Relaxed structures from a DFT study of ZnEt2 adsorbed on hydroxylated monoclinic ZrO2(-111), with 4.5 bridging OH per nm²

They can include metastable forms and reference structures, such as a clean host or a free molecule. Learned potentials proposed many of the starting structures, and made any amorphous part.

A slab (C4H22O78ZnZr36), relaxed in r2SCAN+rVV10 with the first 45 atoms held:
141
Lattice="11.9703 0 0 -4.9808 11.1149 0 0 0 34" pbc="T T F"
H 0.136 2.003 5.001
H 6.455 5.707 5.001
H 0.808 9.414 5
H 7.439 2.711 5.131
H 1.79 6.416 5.131
H -3.862 10.115 5.135
O -0.314 2.757 5.399
O 6.005 6.461 5.4
O 0.357 10.167 5.4
O 7.946 3.331 5.665
O 2.297 7.037 5.664
O -3.355 10.739 5.665
O 10.665 0.424 6.316
O 5.014 4.129 6.315
O -0.636 7.834 6.316
O 4.149 0.677 6.63
O 8.146 0.699 6.563
Zr 9.684 2.355 6.648
O -1.501 4.382 6.631
O 2.496 4.404 6.561
Zr 4.033 6.059 6.648
O -3.155 8.109 6.562
O 4.819 8.087 6.63
Zr -1.617 9.764 6.647
Zr 3.741 2.632 7.046
Zr -1.91 6.337 7.046
Zr 4.411 10.042 7.046
Zr 6.226 0.108 7.101
Zr 0.575 3.813 7.1
Zr 6.894 7.518 7.101
O 1.75 2.014 7.175
O 8.07 5.719 7.178
O 2.42 9.424 7.178
Zr 0.501 0.4 7.405
Zr 6.821 4.106 7.405
Zr 1.17 7.811 7.405
O 5.89 2.14 7.743
O 0.24 5.845 7.743
O 6.559 9.55 7.743
O -0.659 2.231 8.026
O 5.661 5.936 8.027
O 0.011 9.641 8.027
O 8.57 3.07 8.241
O 2.919 6.775 8.241
O -2.731 10.48 8.24
O 3.795 3.013 8.979
O -1.86 6.701 8.993
O 4.472 10.427 8.992
O 6.686 0.186 9.311
O 1.024 3.904 9.311
O 7.356 7.597 9.328
O 0.239 0.312 9.545
O 6.568 4.023 9.543
O 0.911 7.724 9.544
Zr 5.561 2.027 9.837
Zr -0.093 5.736 9.845
Zr 6.227 9.444 9.861
O 4.251 0.464 10.027
O -1.408 4.167 10.05
O 4.921 7.876 10.024
Zr -0.274 2.336 10.163
Zr 6.04 6.04 10.174
Zr 0.389 9.745 10.168
Zr 8.618 3.545 10.283
Zr 2.97 7.266 10.257
Zr -2.679 10.959 10.252
O 9.75 1.729 10.445
O 4.086 5.442 10.399
O -1.567 9.127 10.401
Zr 8.433 0.153 10.585
Zr 2.775 3.875 10.57
Zr -2.877 7.561 10.595
O 1.795 1.872 10.854
O 8.098 5.555 10.917
O 2.455 9.289 10.883
O 7.294 1.987 11.084
O 1.649 5.705 11.107
O -3.997 9.402 11.112
O 4.558 2.943 11.41
O -1.101 6.601 11.447
O 5.215 10.3 11.466
O -0.182 2.844 12.183
O 6.08 6.493 12.207
O 0.426 10.171 12.187
O 3.33 7.36 12.389
O -2.304 11.067 12.386
O 8.934 3.634 12.507
O 8.114 0.052 12.692
O 2.453 3.752 12.666
O -3.216 7.45 12.696
Zr 1.555 1.764 13.002
Zr 2.18 9.185 13.024
Zr 7.819 5.468 13.062
O 0.254 0.18 13.232
Zr 7.685 2.022 13.335
Zr 2.145 5.8 13.317
O 0.939 7.588 13.317
Zr -3.554 9.492 13.32
Zr 4.567 3.253 13.359
Zr -1.063 6.978 13.386
Zr 5.266 10.688 13.429
O 6.588 3.849 13.46
O 5.706 1.432 13.599
O 9.831 1.625 13.834
Zr -1.224 3.618 13.766
O 0.202 5.207 13.822
O 4.176 5.228 13.779
Zr 4.965 7.257 13.795
O -1.474 8.918 13.803
O 6.496 8.906 13.825
Zr -0.694 10.95 13.772
O 3.298 1.779 14.146
O -2.335 5.454 14.115
O 3.992 9.167 14.088
O 0.483 2.538 14.699
O 6.693 6.313 14.776
O 1.093 10.059 14.751
O 3.034 6.853 15.035
O -2.685 10.548 15.015
H 1.636 10.733 15.186
H 1.827 0.174 15.415
O 7.797 1.769 15.415
H 0.933 2.973 15.427
H 7.202 6.889 15.355
H 2.594 7.608 15.444
Zn 9.875 1.673 15.9
H 5.888 10.3 15.866
H 7.087 2.027 16.008
H -1.061 4.407 15.957
H 8.346 4.562 16.288
C 10.31 3.611 16.433
H 3.431 10.015 16.544
C 5.389 10.982 16.575
C 9.073 4.272 17.05
H -0.975 3.294 17.234
C 4.238 10.226 17.249
H 11.167 0.052 17.306
H 9.32 5.169 17.628
H 8.564 3.584 17.731
H 4.551 9.265 17.674
H 3.805 10.812 18.064

A slab (C4H22O78ZnZr36), relaxed in r2SCAN+rVV10 with the first 45 atoms held:
141
Lattice="11.9703 0 0 -4.9808 11.1149 0 0 0 34" pbc="T T F"
H 0.136 2.003 5.001
H 6.455 5.707 5.001
H 0.808 9.414 5
H 7.439 2.711 5.131
H 1.79 6.416 5.131
H -3.862 10.115 5.135
O -0.314 2.757 5.399
O 6.005 6.461 5.4
O 0.357 10.167 5.4
O 7.946 3.331 5.665
O 2.297 7.037 5.664
O -3.355 10.739 5.665
O 10.665 0.424 6.316
O 5.014 4.129 6.315
O -0.636 7.834 6.316
O 4.149 0.677 6.63
O 8.146 0.699 6.563
Zr 9.684 2.355 6.648
O -1.501 4.382 6.631
O 2.496 4.404 6.561
Zr 4.033 6.059 6.648
O -3.155 8.109 6.562
O 4.819 8.087 6.63
Zr -1.617 9.764 6.647
Zr 3.741 2.632 7.046
Zr -1.91 6.337 7.046
Zr 4.411 10.042 7.046
Zr 6.226 0.108 7.101
Zr 0.575 3.813 7.1
Zr 6.894 7.518 7.101
O 1.75 2.014 7.175
O 8.07 5.719 7.178
O 2.42 9.424 7.178
Zr 0.501 0.4 7.405
Zr 6.821 4.106 7.405
Zr 1.17 7.811 7.405
O 5.89 2.14 7.743
O 0.24 5.845 7.743
O 6.559 9.55 7.743
O -0.659 2.231 8.026
O 5.661 5.936 8.027
O 0.011 9.641 8.027
O 8.57 3.07 8.241
O 2.919 6.775 8.241
O -2.731 10.48 8.24
O 3.79 2.996 8.993
O -1.848 6.722 8.991
O 4.464 10.423 8.98
O 6.675 0.2 9.312
O 1.036 3.891 9.328
O 7.356 7.596 9.31
O 0.249 0.318 9.543
O 6.561 4.019 9.544
O 0.908 7.723 9.545
Zr 5.558 2.031 9.845
Zr 6.23 9.437 9.837
Zr -0.092 5.739 9.86
O -1.399 4.171 10.024
O 4.92 7.874 10.027
O 4.242 0.462 10.05
Zr -0.28 2.335 10.173
Zr 6.04 6.04 10.168
Zr 0.395 9.746 10.165
Zr 8.62 3.562 10.257
Zr 2.971 7.255 10.252
Zr -2.683 10.955 10.282
O 9.736 1.738 10.4
O 4.084 5.422 10.402
O -1.552 9.139 10.446
Zr 8.425 0.17 10.57
Zr 2.773 3.856 10.595
Zr -2.869 7.562 10.583
O 1.778 1.85 10.917
O 8.106 5.584 10.883
O 2.464 9.283 10.855
O 7.3 2.001 11.107
O 1.654 5.697 11.111
O -4.007 9.397 11.085
O 4.548 2.895 11.446
O 5.228 10.353 11.411
O -1.105 6.594 11.465
O -0.24 2.787 12.207
O 6.078 6.468 12.187
O 0.486 10.251 12.185
O 8.983 3.659 12.391
O 3.346 7.363 12.386
O -2.368 11.043 12.507
O 8.103 0.047 12.666
O 2.433 3.745 12.696
O -3.187 7.461 12.69
Zr 7.832 5.481 13.026
Zr 2.223 9.174 13.004
Zr 1.498 1.763 13.062
O 0.924 7.588 13.234
Zr 7.795 2.095 13.316
O 6.59 3.884 13.313
Zr 2.098 5.786 13.319
Zr -3.617 9.432 13.331
Zr 4.588 3.272 13.384
Zr -1.054 6.983 13.427
Zr 5.235 10.663 13.359
O 0.267 0.144 13.461
O 6.375 8.842 13.598
O 5.852 1.502 13.822
O 9.826 1.524 13.779
Zr -1.355 3.554 13.796
O 0.175 5.199 13.822
O 4.178 5.213 13.797
Zr 4.956 7.245 13.772
O -1.474 9.031 13.834
Zr -0.556 11.028 13.77
O 3.314 1.749 14.114
O -2.329 5.466 14.099
O 3.967 9.189 14.147
O 1.152 9.951 14.699
O 0.373 2.608 14.776
O 6.742 6.352 14.751
O 8.68 3.148 15.034
O 2.97 6.836 15.014
H 7.291 7.018 15.191
H 0.88 3.189 15.352
H 8.236 3.903 15.437
H 2.499 7.568 15.428
O -3.504 9.186 15.417
H 1.601 10.38 15.432
H -0.416 6.621 15.844
Zn -1.442 9.087 15.897
H 4.588 0.71 15.958
H -4.207 9.465 16.007
H 2.025 0.866 16.303
C -0.992 11.027 16.429
C -0.777 7.348 16.592
C 2.755 0.568 17.058
H -1.585 6.81 17.099
H 1.181 8.189 17.101
H -0.304 10.698 17.223
H 3.003 1.46 17.643
C 0.387 7.593 17.564
H -2.735 10.99 17.734
H 0.849 6.668 17.926
H 0.056 8.155 18.44

A slab (C4H22O78ZnZr36), relaxed in r2SCAN+rVV10 with the first 45 atoms held:
141
Lattice="11.9703 0 0 -4.9808 11.1149 0 0 0 34" pbc="T T F"
H 0.136 2.003 5.001
H 6.455 5.707 5.001
H 0.808 9.414 5
H 7.439 2.711 5.131
H 1.79 6.416 5.131
H -3.862 10.115 5.135
O -0.314 2.757 5.399
O 6.005 6.461 5.4
O 0.357 10.167 5.4
O 7.946 3.331 5.665
O 2.297 7.037 5.664
O -3.355 10.739 5.665
O 10.665 0.424 6.316
O 5.014 4.129 6.315
O -0.636 7.834 6.316
O 4.149 0.677 6.63
O 8.146 0.699 6.563
Zr 9.684 2.355 6.648
O -1.501 4.382 6.631
O 2.496 4.404 6.561
Zr 4.033 6.059 6.648
O -3.155 8.109 6.562
O 4.819 8.087 6.63
Zr -1.617 9.764 6.647
Zr 3.741 2.632 7.046
Zr -1.91 6.337 7.046
Zr 4.411 10.042 7.046
Zr 6.226 0.108 7.101
Zr 0.575 3.813 7.1
Zr 6.894 7.518 7.101
O 1.75 2.014 7.175
O 8.07 5.719 7.178
O 2.42 9.424 7.178
Zr 0.501 0.4 7.405
Zr 6.821 4.106 7.405
Zr 1.17 7.811 7.405
O 5.89 2.14 7.743
O 0.24 5.845 7.743
O 6.559 9.55 7.743
O -0.659 2.231 8.026
O 5.661 5.936 8.027
O 0.011 9.641 8.027
O 8.57 3.07 8.241
O 2.919 6.775 8.241
O -2.731 10.48 8.24
O 3.796 3.002 8.986
O -1.862 6.698 8.991
O 4.473 10.419 8.989
O 6.687 0.198 9.32
O 1.026 3.902 9.318
O 7.352 7.598 9.323
O 0.236 0.311 9.549
O 6.571 4.019 9.542
O 0.906 7.719 9.542
Zr 5.548 2.031 9.834
Zr -0.088 5.74 9.847
Zr 6.229 9.44 9.864
O 4.25 0.466 10.037
O 4.918 7.874 10.03
O -1.403 4.168 10.05
Zr -0.272 2.332 10.182
Zr 6.038 6.04 10.172
Zr 0.386 9.742 10.168
Zr 8.632 3.567 10.269
Zr 2.968 7.257 10.258
Zr -2.686 10.959 10.258
O 9.735 1.734 10.444
O 4.084 5.437 10.395
O -1.568 9.128 10.396
Zr 8.442 0.135 10.574
Zr 2.773 3.87 10.583
Zr -2.88 7.562 10.591
O 1.801 1.869 10.859
O 8.091 5.566 10.908
O 2.448 9.275 10.875
O 7.298 2.002 11.111
O 1.65 5.7 11.113
O -4 9.397 11.109
O 4.587 2.959 11.425
O -1.11 6.603 11.442
O 5.206 10.301 11.463
O -0.197 2.79 12.196
O 6.078 6.481 12.205
O 0.417 10.16 12.188
O 3.328 7.352 12.397
O -2.328 11.057 12.391
O 8.918 3.672 12.485
O 8.083 0.025 12.666
O 2.456 3.74 12.669
O -3.228 7.446 12.69
Zr 1.535 1.752 13.021
Zr 2.171 9.174 13.024
Zr 7.817 5.49 13.072
O 0.23 0.158 13.24
Zr 7.681 2.035 13.206
Zr 2.135 5.785 13.332
O 0.935 7.577 13.312
Zr -3.58 9.479 13.33
Zr 4.569 3.24 13.381
Zr -1.073 6.979 13.384
Zr 5.235 10.692 13.44
O 5.744 1.414 13.592
O 6.617 3.832 13.579
O 9.664 1.614 13.847
Zr -1.237 3.644 13.812
O 0.18 5.214 13.785
O 4.178 5.208 13.802
Zr 4.959 7.268 13.791
O -1.488 8.92 13.789
O 6.455 8.878 13.764
Zr -0.704 10.934 13.769
O 3.322 1.754 14.132
O -2.349 5.478 14.139
O 3.964 9.183 14.11
O 0.496 2.574 14.655
O 6.66 6.326 14.784
O 1.057 10.011 14.755
O 3.031 6.849 15.036
O -2.694 10.538 15.015
H 1.579 10.594 15.319
H 6.419 5.586 15.353
H 2.582 7.599 15.443
H 1.827 0.147 15.454
H 6.607 1.789 15.607
H 0.473 2.498 15.611
H 6.312 10.642 15.636
O 10.264 3.32 15.84
Zn 9.329 1.414 15.924
H 7.592 4.079 16.247
C 7.413 1.901 16.339
H 9.777 4.039 16.253
C 5.653 11.083 16.404
H 4.352 9.357 16.688
H 11.362 0.537 17.003
C 7.308 3.3 16.963
H 7.158 1.151 17.102
H 6.296 3.536 17.313
C 5.084 9.94 17.253
H 5.855 9.246 17.605
H 7.973 3.412 17.823
H 4.568 10.327 18.135

A slab (C4H22O78ZnZr36), relaxed in r2SCAN+rVV10 with the first 45 atoms held:
141
Lattice="11.9703 0 0 -4.9808 11.1149 0 0 0 34" pbc="T T F"
H 0.136 2.003 5.001
H 6.455 5.707 5.001
H 0.808 9.414 5
H 7.439 2.711 5.131
H 1.79 6.416 5.131
H -3.862 10.115 5.135
O -0.314 2.757 5.399
O 6.005 6.461 5.4
O 0.357 10.167 5.4
O 7.946 3.331 5.665
O 2.297 7.037 5.664
O -3.355 10.739 5.665
O 10.665 0.424 6.316
O 5.014 4.129 6.315
O -0.636 7.834 6.316
O 4.149 0.677 6.63
O 8.146 0.699 6.563
Zr 9.684 2.355 6.648
O -1.501 4.382 6.631
O 2.496 4.404 6.561
Zr 4.033 6.059 6.648
O -3.155 8.109 6.562
O 4.819 8.087 6.63
Zr -1.617 9.764 6.647
Zr 3.741 2.632 7.046
Zr -1.91 6.337 7.046
Zr 4.411 10.042 7.046
Zr 6.226 0.108 7.101
Zr 0.575 3.813 7.1
Zr 6.894 7.518 7.101
O 1.75 2.014 7.175
O 8.07 5.719 7.178
O 2.42 9.424 7.178
Zr 0.501 0.4 7.405
Zr 6.821 4.106 7.405
Zr 1.17 7.811 7.405
O 5.89 2.14 7.743
O 0.24 5.845 7.743
O 6.559 9.55 7.743
O -0.659 2.231 8.026
O 5.661 5.936 8.027
O 0.011 9.641 8.027
O 8.57 3.07 8.241
O 2.919 6.775 8.241
O -2.731 10.48 8.24
O 3.794 3.013 8.979
O -1.86 6.701 8.993
O 4.472 10.427 8.992
O 6.686 0.186 9.311
O 1.024 3.905 9.311
O 7.356 7.597 9.328
O 0.239 0.313 9.545
O 6.568 4.023 9.543
O 0.911 7.724 9.544
Zr 5.56 2.028 9.836
Zr -0.092 5.736 9.844
Zr 6.228 9.444 9.86
O 4.251 0.464 10.027
O 4.921 7.877 10.024
O -1.408 4.167 10.05
Zr -0.274 2.336 10.165
Zr 6.039 6.04 10.174
Zr 0.389 9.745 10.168
Zr 8.618 3.545 10.282
Zr 2.97 7.267 10.257
Zr -2.68 10.96 10.252
O 9.749 1.729 10.446
O 4.086 5.443 10.4
O -1.567 9.128 10.401
Zr 8.432 0.152 10.583
Zr 2.775 3.875 10.57
Zr -2.878 7.561 10.595
O 1.794 1.873 10.855
O 8.097 5.556 10.916
O 2.455 9.289 10.883
O 7.294 1.988 11.085
O 1.65 5.706 11.107
O -3.997 9.402 11.111
O 4.558 2.943 11.411
O -1.102 6.601 11.446
O 5.215 10.299 11.466
O -0.184 2.842 12.185
O 6.079 6.493 12.208
O 0.427 10.172 12.187
O 3.333 7.364 12.391
O -2.305 11.068 12.386
O 8.933 3.635 12.507
O 8.113 0.051 12.69
O 2.452 3.752 12.666
O -3.217 7.45 12.695
Zr 1.553 1.764 13.004
Zr 2.181 9.187 13.026
Zr 7.818 5.469 13.061
O 0.254 0.179 13.234
Zr 7.683 2.022 13.33
Zr 2.145 5.8 13.316
O 0.94 7.589 13.314
Zr -3.553 9.491 13.319
Zr 4.565 3.254 13.359
Zr -1.062 6.978 13.383
Zr 5.266 10.688 13.427
O 6.587 3.849 13.46
O 5.705 1.433 13.597
O 9.826 1.622 13.832
Zr -1.226 3.619 13.769
O 0.201 5.208 13.822
O 4.176 5.229 13.779
Zr 4.965 7.26 13.797
O -1.472 8.918 13.797
O 6.494 8.905 13.822
Zr -0.694 10.951 13.772
O 3.297 1.779 14.147
O -2.336 5.456 14.113
O 3.99 9.172 14.1
O 0.482 2.542 14.699
O 6.692 6.312 14.776
O 1.092 10.059 14.751
O 3.031 6.853 15.034
O -2.682 10.54 15.014
H 1.641 10.726 15.189
H 1.826 0.155 15.43
O 7.793 1.774 15.416
H 0.931 2.971 15.431
H 7.199 6.884 15.36
H 2.587 7.609 15.437
Zn 9.854 1.679 15.894
H 5.891 10.322 15.851
H 7.091 2.055 16.005
H -1.066 4.417 15.954
H 8.336 4.569 16.283
C 10.302 3.62 16.424
C 5.546 11.061 16.594
C 9.064 4.279 17.043
H 0.519 0.795 17.067
H 4.743 10.532 17.12
H -0.985 3.294 17.222
C 11.703 0.203 17.547
H 9.308 5.177 17.622
H 8.556 3.59 17.724
H 7.191 10.399 17.914
H 11.382 0.776 18.421

The free adsorbate (C4H10Zn), relaxed in r2SCAN+rVV10:
15
C4H10Zn
Zn 0.704 0.016 -0.22
C -0.524 -2.589 0.305
C 0.73 -1.913 -0.265
H -0.457 -3.68 0.257
H -0.687 -2.326 1.353
H -1.425 -2.3 -0.24
H 0.884 -2.229 -1.303
H 1.618 -2.255 0.279
C -0.713 2.561 0.085
C 0.668 1.946 -0.175
H -1.126 2.243 1.045
H -0.678 3.654 0.098
H -1.436 2.274 -0.683
H 1.067 2.316 -1.126
H 1.376 2.284 0.59
